Relaxed structures: I41/amd Sn(101) on Fdd2 Y3Ge5(010)

4 cells of Sn(101) on 2 of Y3Ge5(010), with [010] along [100]; the film is strained by +2.9% and −1.6% in the plane and −0.3% along its normal. The learned potential PET-MAD placed the film on the substrate, for up to three pairs of terminations. DFT then relaxed up to 6 Å on each side of the interface, with the rest of the substrate held and the rest of the film rigid, and the same atoms of each slab alone.

The interface (Ge30Sn40Y18), relaxed in r2SCAN+rVV10:
88
Lattice="5.7444 0 0 0 13.6906 0 0 0 38.4" pbc="T T F"
Ge 0.195 5.75 6.626
Ge 3.067 12.596 6.626
Ge 2.785 1.303 6.755
Ge 5.658 8.149 6.755
Y 0.028 0.097 6.922
Y 2.9 6.943 6.922
Ge 4.243 4.589 8.04
Ge 1.371 11.434 8.04
Y 1.488 3.541 8.213
Y 4.361 10.387 8.213
Ge 4.549 2.187 8.471
Ge 1.677 9.032 8.471
Y 2.895 0.012 9.682
Ge 2.914 6.042 9.693
Y 0.023 6.857 9.682
Ge 0.042 12.887 9.693
Ge 1.068 2.108 10.734
Ge 3.94 8.953 10.734
Y 4.229 3.51 11.106
Y 1.357 10.356 11.106
Ge 1.431 4.587 11.153
Ge 4.303 11.432 11.153
Y 5.665 0.102 12.544
Ge 2.867 1.181 12.464
Y 2.793 6.947 12.544
Ge 5.739 8.026 12.464
Ge 5.398 5.548 12.86
Ge 2.526 12.394 12.86
Y 1.413 3.416 13.948
Y 4.29 10.253 13.924
Ge 4.282 2.635 14.026
Ge 1.419 9.47 13.999
Ge 3.189 5.508 15.114
Ge 0.325 12.377 15.089
Y 2.951 0.096 15.431
Y 0.077 6.939 15.432
Ge 0.029 1.178 15.493
Ge 2.899 8.014 15.458
Ge 4.292 11.389 16.755
Y 4.387 3.488 16.93
Ge 1.444 4.533 16.854
Y 1.499 10.312 16.856
Ge 4.591 8.996 17.236
Ge 1.776 2.107 17.301
Y 5.713 13.561 18.146
Y 2.83 6.838 18.168
Ge 5.696 5.98 18.287
Ge 2.795 12.697 18.336
Sn 3.957 1.925 19.814
Sn 1.251 9.098 19.861
Sn 1.13 2.011 20.245
Sn 4.125 4.822 20.374
Sn 4.172 8.786 20.487
Sn 4.187 11.764 20.529
Sn 1.244 6.053 20.815
Sn 1.262 12.727 20.972
Sn 4.056 0.459 22.566
Sn 1.222 3.637 22.742
Sn 1.288 10.296 22.686
Sn 4.132 7.101 22.898
Sn 1.2 0.681 23.535
Sn 4.098 4.144 23.556
Sn 1.255 7.444 23.578
Sn 4.154 10.956 23.582
Sn 4.114 1.776 25.536
Sn 1.242 5.199 25.536
Sn 4.114 8.621 25.536
Sn 1.242 12.044 25.536
Sn 1.241 2.253 26.352
Sn 4.113 5.676 26.352
Sn 1.241 9.098 26.352
Sn 4.113 12.521 26.352
Sn 4.115 3.36 28.338
Sn 1.242 6.782 28.338
Sn 4.115 10.205 28.338
Sn 1.242 13.628 28.338
Sn 4.116 0.41 29.146
Sn 1.244 3.832 29.146
Sn 4.116 7.255 29.146
Sn 1.244 10.678 29.146
Sn 1.249 1.403 31.057
Sn 4.121 4.826 31.057
Sn 1.249 8.248 31.057
Sn 4.121 11.671 31.057
Sn 4.118 1.96 31.782
Sn 1.246 5.383 31.782
Sn 4.118 8.806 31.782
Sn 1.246 12.228 31.782

The strained slab of I41/amd Sn(101) alone (Sn40), relaxed in r2SCAN+rVV10:
40
Lattice="5.7444 0 0 0 13.6906 0 0 0 25.6" pbc="T T F"
Sn 4.111 12.138 7.25
Sn 1.239 1.843 7.285
Sn 4.111 5.288 7.256
Sn 1.239 8.691 7.284
Sn 4.111 2.409 7.679
Sn 1.239 5.812 7.691
Sn 4.111 9.26 7.681
Sn 1.239 12.655 7.698
Sn 4.112 0.234 9.73
Sn 1.24 3.643 9.744
Sn 4.112 7.082 9.728
Sn 1.24 10.484 9.749
Sn 1.24 0.62 10.348
Sn 4.112 4.053 10.33
Sn 1.24 7.462 10.346
Sn 4.112 10.9 10.329
Sn 4.115 1.796 12.436
Sn 1.242 5.219 12.436
Sn 4.115 8.642 12.436
Sn 1.242 12.064 12.436
Sn 1.241 2.273 13.252
Sn 4.113 5.696 13.252
Sn 1.241 9.119 13.252
Sn 4.113 12.541 13.252
Sn 4.115 3.38 15.238
Sn 1.243 6.803 15.238
Sn 4.115 10.226 15.238
Sn 1.243 13.648 15.238
Sn 4.116 0.43 16.046
Sn 1.244 3.853 16.046
Sn 4.116 7.275 16.046
Sn 1.244 10.698 16.046
Sn 1.249 1.423 17.957
Sn 4.121 4.846 17.957
Sn 1.249 8.269 17.957
Sn 4.121 11.691 17.957
Sn 4.118 1.981 18.681
Sn 1.246 5.403 18.681
Sn 4.118 8.826 18.681
Sn 1.246 12.249 18.681

The interface (Ge30Sn40Y18), relaxed in r2SCAN+rVV10:
88
Lattice="5.7444 0 0 0 13.6906 0 0 0 40.32" pbc="T T F"
Ge 1.468 2.582 7.457
Ge 4.341 9.428 7.457
Y 4.356 3.27 7.7
Y 1.484 10.115 7.7
Ge 0.234 5.563 8.512
Ge 3.107 12.409 8.512
Ge 2.834 1.153 8.949
Ge 5.706 7.998 8.949
Y 0.058 0.102 8.953
Y 2.93 6.947 8.953
Ge 4.337 4.604 10.313
Ge 1.464 11.449 10.313
Y 1.511 3.538 10.385
Y 4.384 10.383 10.385
Ge 4.619 2.115 10.705
Ge 1.746 8.96 10.705
Ge 2.857 6.072 11.784
Y 5.718 6.843 11.817
Ge 5.73 12.918 11.784
Y 2.846 13.688 11.817
Ge 1.09 2.126 12.919
Ge 3.962 8.971 12.919
Y 4.229 3.524 13.235
Y 1.357 10.369 13.235
Ge 1.431 4.604 13.314
Ge 4.303 11.449 13.314
Ge 2.856 1.19 14.649
Ge 5.721 8.04 14.633
Y 5.659 0.094 14.684
Y 2.779 6.945 14.684
Ge 5.391 5.558 15.022
Ge 2.534 12.402 15.03
Y 1.42 3.426 16.113
Y 4.297 10.273 16.115
Ge 4.314 2.639 16.169
Ge 1.448 9.497 16.162
Ge 3.287 5.474 17.162
Ge 0.44 12.333 17.164
Y 0.026 6.995 17.547
Y 2.944 0.114 17.613
Ge 5.695 1.106 17.711
Ge 2.786 7.93 17.697
Ge 1.377 4.738 18.905
Ge 4.421 11.546 18.906
Y 4.337 3.489 19.056
Y 1.51 10.332 19.059
Ge 1.614 2.25 19.247
Ge 4.409 9.078 19.21
Sn 2.763 12.858 20.898
Sn 2.875 5.494 21.187
Sn 0.004 5.59 21.429
Sn 5.639 12.284 21.446
Sn 0.096 1.635 21.522
Sn 0.243 8.528 21.592
Sn 3.103 9.668 21.851
Sn 3.025 2.621 22.037
Sn 0.123 3.798 23.849
Sn 3.016 7.206 23.768
Sn 2.934 0.223 23.854
Sn 0.086 10.658 23.936
Sn 2.989 4.252 24.62
Sn 2.962 11.007 24.647
Sn 0.058 0.806 24.671
Sn 0.161 7.679 24.671
Sn 2.969 1.893 26.618
Sn 0.097 5.315 26.618
Sn 2.969 8.738 26.618
Sn 0.097 12.161 26.618
Sn 0.096 2.37 27.433
Sn 2.968 5.793 27.433
Sn 0.096 9.215 27.433
Sn 2.968 12.638 27.433
Sn 0.098 0.054 29.419
Sn 2.97 3.476 29.419
Sn 0.098 6.899 29.419
Sn 2.97 10.322 29.419
Sn 2.971 0.526 30.227
Sn 0.099 3.949 30.227
Sn 2.971 7.372 30.227
Sn 0.099 10.794 30.227
Sn 0.104 1.52 32.138
Sn 2.976 4.942 32.138
Sn 0.104 8.365 32.138
Sn 2.976 11.788 32.138
Sn 2.973 2.077 32.863
Sn 0.101 5.5 32.863
Sn 2.973 8.922 32.863
Sn 0.101 12.345 32.863
